Relaxed structures: ScIr2Ga4

In ScIr2Ga4, every Ir atom was replaced by Co, Rh or Pd. Each began in the structure of ScIr2Ga4, and the atoms and the lattice relaxed within its symmetry.

ScIr2Ga4 (R-3m), relaxed in PBEsol (our DFT code):
{"group": "R-3m", "cell": {"a": 4.305, "c": 20.725}, "sites": [["Ga", "6c", 0, 0, 0.1341], ["Ga", "6c", 0, 0, 0.3924], ["Ir", "6c", 0, 0, 0.2554], ["Sc", "3a", 0, 0, 0]]}

ScIr2Ga4 (R-3m), relaxed in optPBE-vdW (VASP):
{"group": "R-3m", "cell": {"a": 4.376, "c": 21.093}, "sites": [["Ga", "6c", 0, 0, 0.1344], ["Ga", "6c", 0, 0, 0.3923], ["Ir", "6c", 0, 0, 0.2555], ["Sc", "3a", 0, 0, 0]]}

ScIr2Ga4 (R-3m), relaxed in r2SCAN+rVV10 (our DFT code):
{"group": "R-3m", "cell": {"a": 4.305, "c": 20.768}, "sites": [["Ga", "6c", 0, 0, 0.1342], ["Ga", "6c", 0, 0, 0.3934], ["Ir", "6c", 0, 0, 0.255], ["Sc", "3a", 0, 0, 0]]}

ScIr2Ga4 (R-3m), relaxed in HSE06 (our DFT code):
{"group": "R-3m", "cell": {"a": 4.32, "c": 20.831}, "sites": [["Ga", "6c", 0, 0, 0.1346], ["Ga", "6c", 0, 0, 0.3938], ["Ir", "6c", 0, 0, 0.2554], ["Sc", "3a", 0, 0, 0]]}

ScIr2Ga4 (R-3m), relaxed in HSE12s (our DFT code):
{"group": "R-3m", "cell": {"a": 4.314, "c": 20.806}, "sites": [["Ga", "6c", 0, 0, 0.1347], ["Ga", "6c", 0, 0, 0.3941], ["Ir", "6c", 0, 0, 0.2553], ["Sc", "3a", 0, 0, 0]]}

ScCo2Ga4 (R-3m), relaxed in PBEsol (our DFT code):
{"group": "R-3m", "cell": {"a": 4.142, "c": 20.208}, "sites": [["Co", "6c", 0, 0, 0.2547], ["Ga", "6c", 0, 0, 0.1351], ["Ga", "6c", 0, 0, 0.397], ["Sc", "3a", 0, 0, 0]]}

ScCo2Ga4 (R-3m), relaxed in optPBE-vdW (VASP):
{"group": "R-3m", "cell": {"a": 4.212, "c": 20.598}, "sites": [["Co", "6c", 0, 0, 0.2547], ["Ga", "6c", 0, 0, 0.1353], ["Ga", "6c", 0, 0, 0.3965], ["Sc", "3a", 0, 0, 0]]}

ScCo2Ga4 (R-3m), relaxed in r2SCAN+rVV10 (our DFT code):
{"group": "R-3m", "cell": {"a": 4.143, "c": 20.271}, "sites": [["Co", "6c", 0, 0, 0.2543], ["Ga", "6c", 0, 0, 0.1351], ["Ga", "6c", 0, 0, 0.3977], ["Sc", "3a", 0, 0, 0]]}

ScCo2Ga4 (R-3m), relaxed in HSE12s (our DFT code):
{"group": "R-3m", "cell": {"a": 4.164, "c": 20.162}, "sites": [["Co", "6c", 0, 0, 0.2556], ["Ga", "6c", 0, 0, 0.136], ["Ga", "6c", 0, 0, 0.3991], ["Sc", "3a", 0, 0, 0]]}

ScRh2Ga4 (R-3m), relaxed in PBEsol (our DFT code):
{"group": "R-3m", "cell": {"a": 4.302, "c": 20.562}, "sites": [["Ga", "6c", 0, 0, 0.1342], ["Ga", "6c", 0, 0, 0.3939], ["Rh", "6c", 0, 0, 0.2557], ["Sc", "3a", 0, 0, 0]]}

ScRh2Ga4 (R-3m), relaxed in optPBE-vdW (VASP):
{"group": "R-3m", "cell": {"a": 4.381, "c": 20.942}, "sites": [["Ga", "6c", 0, 0, 0.1345], ["Ga", "6c", 0, 0, 0.3934], ["Rh", "6c", 0, 0, 0.2558], ["Sc", "3a", 0, 0, 0]]}

ScRh2Ga4 (R-3m), relaxed in r2SCAN+rVV10 (our DFT code):
{"group": "R-3m", "cell": {"a": 4.303, "c": 20.616}, "sites": [["Ga", "6c", 0, 0, 0.1342], ["Ga", "6c", 0, 0, 0.3949], ["Rh", "6c", 0, 0, 0.2553], ["Sc", "3a", 0, 0, 0]]}

ScRh2Ga4 (R-3m), relaxed in HSE12s (our DFT code):
{"group": "R-3m", "cell": {"a": 4.316, "c": 20.619}, "sites": [["Ga", "6c", 0, 0, 0.1349], ["Ga", "6c", 0, 0, 0.3962], ["Rh", "6c", 0, 0, 0.2559], ["Sc", "3a", 0, 0, 0]]}

ScPd2Ga4 (R-3m), relaxed in PBEsol (our DFT code):
{"group": "R-3m", "cell": {"a": 4.327, "c": 21.217}, "sites": [["Ga", "6c", 0, 0, 0.1326], ["Ga", "6c", 0, 0, 0.3902], ["Pd", "6c", 0, 0, 0.2524], ["Sc", "3a", 0, 0, 0]]}

ScPd2Ga4 (R-3m), relaxed in optPBE-vdW (VASP):
{"group": "R-3m", "cell": {"a": 4.415, "c": 21.642}, "sites": [["Ga", "6c", 0, 0, 0.1329], ["Ga", "6c", 0, 0, 0.3896], ["Pd", "6c", 0, 0, 0.2529], ["Sc", "3a", 0, 0, 0]]}

ScPd2Ga4 (R-3m), relaxed in r2SCAN+rVV10 (our DFT code):
{"group": "R-3m", "cell": {"a": 4.327, "c": 21.316}, "sites": [["Ga", "6c", 0, 0, 0.1326], ["Ga", "6c", 0, 0, 0.3912], ["Pd", "6c", 0, 0, 0.2517], ["Sc", "3a", 0, 0, 0]]}

ScPd2Ga4 (R-3m), relaxed in HSE06 (our DFT code):
{"group": "R-3m", "cell": {"a": 4.354, "c": 21.431}, "sites": [["Ga", "6c", 0, 0, 0.1326], ["Ga", "6c", 0, 0, 0.3919], ["Pd", "6c", 0, 0, 0.2521], ["Sc", "3a", 0, 0, 0]]}

ScPd2Ga4 (R-3m), relaxed in HSE12s (our DFT code):
{"group": "R-3m", "cell": {"a": 4.348, "c": 21.506}, "sites": [["Ga", "6c", 0, 0, 0.1327], ["Ga", "6c", 0, 0, 0.3928], ["Pd", "6c", 0, 0, 0.2516], ["Sc", "3a", 0, 0, 0]]}

ScCo2Ga4 (R-3m), held on the lattice of ScIr2Ga4, relaxed in r2SCAN (our DFT code):
{"group": "R-3m", "cell": {"a": 4.317, "c": 20.855}, "sites": [["Co", "6c", 0, 0, 0.2538], ["Ga", "6c", 0, 0, 0.1355], ["Ga", "6c", 0, 0, 0.3969], ["Sc", "3a", 0, 0, 0]]}

ScCo2Ga4 (R-3m), held on the lattice of ScIr2Ga4, relaxed in PBEsol (our DFT code):
{"group": "R-3m", "cell": {"a": 4.305, "c": 20.725}, "sites": [["Co", "6c", 0, 0, 0.2546], ["Ga", "6c", 0, 0, 0.1354], ["Ga", "6c", 0, 0, 0.3961], ["Sc", "3a", 0, 0, 0]]}

ScCo2Ga4 (R-3m), held on the lattice of ScIr2Ga4, relaxed in optPBE-vdW (VASP):
{"group": "R-3m", "cell": {"a": 4.376, "c": 21.093}, "sites": [["Co", "6c", 0, 0, 0.2549], ["Ga", "6c", 0, 0, 0.1358], ["Ga", "6c", 0, 0, 0.3952], ["Sc", "3a", 0, 0, 0]]}

ScCo2Ga4 (R-3m), held on the lattice of ScIr2Ga4, relaxed in r2SCAN+rVV10 (our DFT code):
{"group": "R-3m", "cell": {"a": 4.305, "c": 20.768}, "sites": [["Co", "6c", 0, 0, 0.254], ["Ga", "6c", 0, 0, 0.1355], ["Ga", "6c", 0, 0, 0.397], ["Sc", "3a", 0, 0, 0]]}

ScCo2Ga4 (R-3m), held on the lattice of ScIr2Ga4, relaxed in HSE12s (our DFT code):
{"group": "R-3m", "cell": {"a": 4.314, "c": 20.805}, "sites": [["Co", "6c", 0, 0, 0.2548], ["Ga", "6c", 0, 0, 0.1364], ["Ga", "6c", 0, 0, 0.3989], ["Sc", "3a", 0, 0, 0]]}
